Relaxed structures from a DFT study of these cases:
- P in place of one Sc atom in the top plane of the Sc-terminated ScSi(010) surface; axes c < a < b
- P in place of one Sc atom 2.6 Å below the Sc-terminated ScSi(010) surface; axes c < a < b
- P in place of one Sc atom 4.8 Å below the Sc-terminated ScSi(010) surface; axes c < a < b

They can include metastable forms, forms that only their symmetry keeps from distorting, and reference structures, such as a clean host or a free molecule. Many lattices were held, and may come from another functional. Learned potentials proposed many of the starting structures, and made any amorphous part.

A slab (1 P, 23 Sc and 24 Si atoms), relaxed in rev-vdW-DF2 with the first 16 atoms held:
48
Lattice="7.9506 0 0 -3.9753 7.3165 0 0 0 26.1" pbc="T T F"
Sc 1.988 2.744 5.5
Sc 5.963 2.744 5.5
Sc -1.988 6.402 5.5
Sc 1.988 6.402 5.5
Si 0 0.915 6.062
Si 3.975 0.915 6.062
Si 0 4.573 6.062
Si 3.975 4.573 6.062
Si 0 2.744 7.682
Si 3.975 2.744 7.682
Si 0 6.402 7.682
Si 3.975 6.402 7.682
Sc 1.988 0.915 8.244
Sc 5.963 0.915 8.244
Sc -1.988 4.573 8.244
Sc 1.988 4.573 8.244
Sc -0.001 2.744 10.433
Sc 3.972 2.744 10.433
Sc -0.002 6.401 10.43
Sc 3.973 6.401 10.43
Si 1.985 0.915 11.006
Si 5.961 0.915 10.99
Si -1.99 4.572 10.997
Si 1.985 4.57 11.001
Si 1.985 2.745 12.63
Si 5.96 2.744 12.601
Si -1.991 6.396 12.612
Si 1.985 6.404 12.596
Sc 0.002 0.911 13.179
Sc 3.967 0.911 13.178
Sc -0.001 4.573 13.188
Sc 3.97 4.573 13.188
Sc 5.959 2.733 15.326
Sc 1.983 6.425 15.329
Sc 1.983 2.729 15.43
Sc -1.992 6.399 15.384
Si -0.007 0.913 15.908
Si 3.972 0.913 15.908
Si 0.015 4.586 15.957
Si 3.951 4.586 15.957
Si -0.114 6.464 17.548
Si 4.078 6.463 17.548
Si -0.007 2.72 17.58
Si 3.974 2.721 17.579
Sc 5.958 0.887 17.984
Sc -1.992 4.544 18.034
Sc 1.982 4.785 18.031
P 1.984 2.354 18.714

A slab (1 P, 23 Sc and 24 Si atoms), relaxed in rev-vdW-DF2 with the first 16 atoms held:
48
Lattice="7.9506 0 0 -3.9753 7.3165 0 0 0 26.1" pbc="T T F"
Sc 1.988 2.744 5.5
Sc 5.963 2.744 5.5
Sc -1.988 6.402 5.5
Sc 1.988 6.402 5.5
Si 0 0.915 6.062
Si 3.975 0.915 6.062
Si 0 4.573 6.062
Si 3.975 4.573 6.062
Si 0 2.744 7.682
Si 3.975 2.744 7.682
Si 0 6.402 7.682
Si 3.975 6.402 7.682
Sc 1.988 0.915 8.244
Sc 5.963 0.915 8.244
Sc -1.988 4.573 8.244
Sc 1.988 4.573 8.244
Sc -0.002 2.744 10.432
Sc 3.975 2.745 10.431
Sc -0.001 6.4 10.431
Sc 3.973 6.402 10.432
Si 1.99 0.914 10.995
Si 5.955 0.915 10.995
Si -1.988 4.571 11
Si 1.987 4.574 11
Si 1.991 2.744 12.609
Si 5.957 2.744 12.611
Si -1.985 6.402 12.61
Si 1.982 6.402 12.611
Sc -0.004 0.915 13.153
Sc 3.973 0.915 13.195
Sc -0.001 4.568 13.183
Sc 3.974 4.578 13.183
Sc 1.989 2.736 15.386
Sc 5.977 2.726 15.385
Sc -1.987 6.412 15.387
Sc 2.002 6.422 15.385
Si 0.018 0.916 15.866
Si 0.015 4.591 15.919
Si 3.99 4.559 15.92
Si 3.96 0.916 15.978
Si 3.903 2.77 17.538
Si -0.072 6.378 17.539
Si 0.114 2.633 17.604
Si 4.09 6.517 17.605
Sc -1.98 4.513 18.021
Sc 1.996 4.636 18.021
Sc 5.898 0.916 18.066
P 0.143 0.919 19.267

A slab (1 P, 23 Sc and 24 Si atoms), relaxed in rev-vdW-DF2 with the first 16 atoms held:
48
Lattice="7.9506 0 0 -3.9753 7.3165 0 0 0 26.1" pbc="T T F"
Sc 1.988 2.744 5.5
Sc 5.963 2.744 5.5
Sc -1.988 6.402 5.5
Sc 1.988 6.402 5.5
Si 0 0.915 6.062
Si 3.975 0.915 6.062
Si 0 4.573 6.062
Si 3.975 4.573 6.062
Si 0 2.744 7.682
Si 3.975 2.744 7.682
Si 0 6.402 7.682
Si 3.975 6.402 7.682
Sc 1.988 0.915 8.244
Sc 5.963 0.915 8.244
Sc -1.988 4.573 8.244
Sc 1.988 4.573 8.244
Sc -0.002 2.742 10.435
Sc 3.974 2.745 10.435
Sc -0.001 6.402 10.433
Sc 3.972 6.402 10.433
Si 1.985 0.918 10.999
Si 5.962 0.916 10.995
Si -1.991 4.569 10.995
Si 1.986 4.571 10.998
Si 1.985 2.744 12.621
Si 5.961 2.743 12.611
Si -1.995 6.402 12.602
Si 1.989 6.402 12.603
Sc -0.002 0.906 13.197
Sc 3.972 0.912 13.183
Sc -0.005 4.578 13.177
Sc 3.975 4.578 13.189
Sc 1.998 6.406 15.346
Sc 1.985 2.727 15.399
Sc 5.963 2.736 15.36
Sc -2.017 6.415 15.36
Si 3.981 0.981 15.909
Si -0.003 4.523 15.903
Si -0.013 0.916 15.975
Si 3.988 4.564 15.963
Si -0.112 6.437 17.289
Si 0.025 2.706 17.56
Si 3.963 2.771 17.584
Si 4.032 6.399 17.555
Sc 5.863 0.78 18.134
Sc -1.875 4.614 18.145
Sc 1.921 4.652 18.08
P 0.263 6.197 19.44

A slab (1 P, 23 Sc and 24 Si atoms), relaxed in rev-vdW-DF2 with the first 16 atoms held:
48
Lattice="7.9506 0 0 -3.9753 7.3165 0 0 0 26.1" pbc="T T F"
Sc 1.988 2.744 5.5
Sc 5.963 2.744 5.5
Sc -1.988 6.402 5.5
Sc 1.988 6.402 5.5
Si 0 0.915 6.062
Si 3.975 0.915 6.062
Si 0 4.573 6.062
Si 3.975 4.573 6.062
Si 0 2.744 7.682
Si 3.975 2.744 7.682
Si 0 6.402 7.682
Si 3.975 6.402 7.682
Sc 1.988 0.915 8.244
Sc 5.963 0.915 8.244
Sc -1.988 4.573 8.244
Sc 1.988 4.573 8.244
Sc -0.027 2.743 10.414
Sc 4 2.743 10.414
Sc -0.002 6.402 10.442
Sc 3.974 6.401 10.442
Si 1.985 0.842 10.949
Si 1.986 4.645 10.95
Si 5.961 0.92 11.03
Si -1.989 4.566 11.03
Si 1.987 2.743 12.305
Si 5.962 2.743 12.658
Si -1.989 6.369 12.657
Si 1.987 6.434 12.657
Sc 0.077 0.969 13.247
Sc 3.896 0.969 13.246
Sc 0.077 4.517 13.246
Sc 3.896 4.517 13.246
P 1.986 2.745 14.489
Sc 5.962 2.743 15.433
Sc -1.988 6.352 15.441
Sc 1.987 6.451 15.441
Si 0.041 0.916 16.039
Si 3.934 0.915 16.039
Si 0.041 4.57 16.039
Si 3.934 4.571 16.039
Si 0.003 2.743 17.655
Si 3.972 2.742 17.655
Si 0 6.401 17.668
Si 3.975 6.401 17.669
Sc 1.987 0.947 18.031
Sc 1.987 4.538 18.03
Sc 5.962 0.909 18.106
Sc -1.988 4.576 18.106

A slab (1 P, 23 Sc and 24 Si atoms), relaxed in rev-vdW-DF2 with the first 16 atoms held:
48
Lattice="7.9506 0 0 -3.9753 7.3165 0 0 0 26.1" pbc="T T F"
Sc 1.988 2.744 5.5
Sc 5.963 2.744 5.5
Sc -1.988 6.402 5.5
Sc 1.988 6.402 5.5
Si 0 0.915 6.062
Si 3.975 0.915 6.062
Si 0 4.573 6.062
Si 3.975 4.573 6.062
Si 0 2.744 7.682
Si 3.975 2.744 7.682
Si 0 6.402 7.682
Si 3.975 6.402 7.682
Sc 1.988 0.915 8.244
Sc 5.963 0.915 8.244
Sc -1.988 4.573 8.244
Sc 1.988 4.573 8.244
Sc 0.001 2.751 10.433
Sc 3.971 2.751 10.433
Sc -0.003 6.406 10.437
Sc 3.974 6.405 10.437
Si 1.985 0.898 10.958
Si 5.961 0.942 11.002
Si -1.99 4.571 11.017
Si 1.985 4.582 11.016
Si 1.985 2.693 12.543
Si 5.961 2.767 12.641
Si -1.989 6.408 12.618
Si 1.985 6.456 12.586
Sc 0.008 0.931 13.203
Sc 3.962 0.931 13.202
Sc 0.063 4.578 13.236
Sc 3.907 4.579 13.235
P 1.985 3.791 15.197
Sc 5.959 2.775 15.399
Sc -1.991 6.455 15.379
Sc 1.984 6.551 15.384
Si 0.044 1.024 15.986
Si 3.923 1.025 15.985
Si -0.075 4.645 15.96
Si 4.042 4.646 15.96
Si 0.013 6.481 17.61
Si 3.953 6.481 17.61
Si -0.05 2.79 17.687
Si 4.017 2.79 17.686
Sc 1.983 4.543 17.86
Sc 1.984 1.021 17.954
Sc 5.959 0.974 18.089
Sc -1.992 4.647 18.055

A slab (1 P, 23 Sc and 24 Si atoms), relaxed in rev-vdW-DF2 with the first 16 atoms held:
48
Lattice="7.9506 0 0 -3.9753 7.3165 0 0 0 26.1" pbc="T T F"
Sc 1.988 2.744 5.5
Sc 5.963 2.744 5.5
Sc -1.988 6.402 5.5
Sc 1.988 6.402 5.5
Si 0 0.915 6.062
Si 3.975 0.915 6.062
Si 0 4.573 6.062
Si 3.975 4.573 6.062
Si 0 2.744 7.682
Si 3.975 2.744 7.682
Si 0 6.402 7.682
Si 3.975 6.402 7.682
Sc 1.988 0.915 8.244
Sc 5.963 0.915 8.244
Sc -1.988 4.573 8.244
Sc 1.988 4.573 8.244
Sc -0.003 2.755 10.436
Sc 3.973 2.751 10.412
Sc -0.003 6.388 10.436
Sc 3.973 6.393 10.412
Si 1.985 0.914 10.998
Si 5.96 0.914 10.998
Si -1.978 4.572 11.003
Si 1.972 4.572 11.002
Si 6.019 2.75 12.569
Si 1.924 2.75 12.568
Si -1.932 6.394 12.568
Si 1.924 6.393 12.568
Sc -0.004 0.836 13.163
Sc 3.972 0.991 13.163
Sc 3.972 4.572 13.154
P -0.008 4.571 14.177
Sc 1.885 2.812 15.373
Sc 6.053 2.811 15.374
Sc -1.898 6.331 15.374
Sc 1.885 6.331 15.373
Si -0.007 0.885 15.929
Si 3.967 0.94 15.928
Si 3.969 4.571 15.924
Si -0.007 4.571 16.368
Si 3.969 2.743 17.595
Si 3.969 6.399 17.596
Si -0.007 2.691 17.81
Si -0.007 6.451 17.81
Sc 1.981 0.913 18.017
Sc 5.956 0.912 18.017
Sc -2.052 4.571 18.118
Sc 2.039 4.571 18.117
